Relaxed structures from a DFT study of the aqueous cleavage of the Si-O bond of Si(OH)F2-OSiH3 (a cluster model of SiO2) by HF with H3O⁺; 3 further explicit waters, its parts already together

They can include metastable forms and fragments. Learned potentials proposed many of the starting structures.

The reactants' complex (3 F, 14 H, 6 O and 2 Si atoms, charge +1, singlet), relaxed in B3LYP-D4 in a continuum of water:
25
pbc="F F F"
O 0.244 1.229 0.943
Si -1.254 1.672 0.558
F -1.6 3.075 1.242
F -2.313 0.661 1.197
O -1.466 1.837 -1.008
Si -1.38 1.328 -2.584
F 2.757 -1.603 -0.375
O -1.196 -1.416 -0.695
O 0.62 -2.238 0.894
O 2.322 0.704 -0.749
O 0.646 -0.532 2.89
H 0.415 0.645 1.735
H -2.502 0.407 -2.861
H -1.49 2.538 -3.427
H -0.079 0.661 -2.814
H 1.482 -2.057 0.407
H -1.163 -1.923 -1.523
H 2.029 0.854 -1.663
H -2.095 -1.554 -0.353
H 0.619 -1.644 1.712
H -0.144 -1.921 0.272
H 1.555 0.949 -0.173
H 2.575 -0.573 -0.567
H 1.478 -0.484 3.391
H -0.06 -0.615 3.552

The products' complex (3 F, 14 H, 6 O and 2 Si atoms, charge +1, singlet), relaxed in B3LYP-D4 in a continuum of water:
25
pbc="F F F"
O 1.464 -1.143 -0.462
Si 2.507 -0.001 -1.479
F 3.518 0.956 -2.389
F 2.515 -1.179 -2.591
O -1.579 0.69 1.331
Si -2.662 1.452 2.344
F 3.553 -0.037 -0.241
O 1.264 1.104 -1.469
O -0.817 -2.008 -1.571
O 0.792 -0.392 1.977
O -1.259 0.553 -1.183
H 1.226 -0.865 0.475
H -3.75 1.936 1.467
H -3.188 0.495 3.347
H -2.01 2.587 3.041
H -0.78 -2.344 -2.482
H 1.438 1.934 -1.941
H -0.294 0.843 -1.306
H -0.73 0.304 1.677
H 0.765 -1.133 2.606
H 0.652 -1.547 -0.88
H 1.418 0.246 2.36
H -1.338 -2.657 -1.068
H -1.455 0.639 -0.175
H -1.251 -0.433 -1.389

An intermediate (3 F, 14 H, 6 O and 2 Si atoms, charge +1, singlet), relaxed in B3LYP-D4 in a continuum of water:
25
pbc="F F F"
O 1.697 -1.202 -1.015
Si 1.913 0.291 -0.262
F 3.28 0.649 0.557
F 1.267 -0.394 1.143
O 0.688 1.436 -0.312
Si 0.559 2.813 -1.26
F 2.616 0.92 -1.676
O -1.602 0.739 0.805
O -0.137 -2.808 -0.468
O -0.765 -0.201 2.998
O -2.33 -1.412 -0.539
H 1.966 -1.252 -1.946
H 1.752 3.669 -1.084
H -0.645 3.512 -0.759
H 0.372 2.458 -2.684
H 0.652 -2.141 -0.675
H -1.932 -0.055 0.277
H 0.147 -0.325 2.668
H -1.358 0.392 1.754
H -0.016 -3.161 0.433
H -1.014 -2.288 -0.484
H -0.696 0.431 3.732
H -0.727 1.019 0.388
H -3.09 -1.867 -0.136
H -2.597 -1.224 -1.456

An intermediate (3 F, 14 H, 6 O and 2 Si atoms, charge +1, singlet), relaxed in B3LYP-D4 in a continuum of water:
25
pbc="F F F"
O 1.97 0.599 -0.524
Si 1.562 2.028 0.217
F 1.98 2.269 1.764
F 0.561 3.101 -0.491
O 0.043 1.19 0.825
Si -1.575 1.432 0.366
F 2.904 2.837 -0.343
O 0.488 -0.618 2.425
O 0.611 -1.516 -1.169
O -0.962 -0.901 -3.087
O -0.662 -2.528 0.88
H 2.816 0.598 -1.001
H -1.669 1.351 -1.104
H -2.034 2.744 0.864
H -2.31 0.327 1.013
H 1.112 -0.685 -0.877
H 0.053 -0.481 3.282
H -1.636 -1.582 -3.255
H 0.062 -1.412 2.017
H -0.051 -1.263 -1.916
H 0.097 -1.898 -0.384
H -1.465 -0.09 -2.903
H 0.228 0.408 1.561
H -1.628 -2.433 0.834
H -0.496 -3.477 1.004
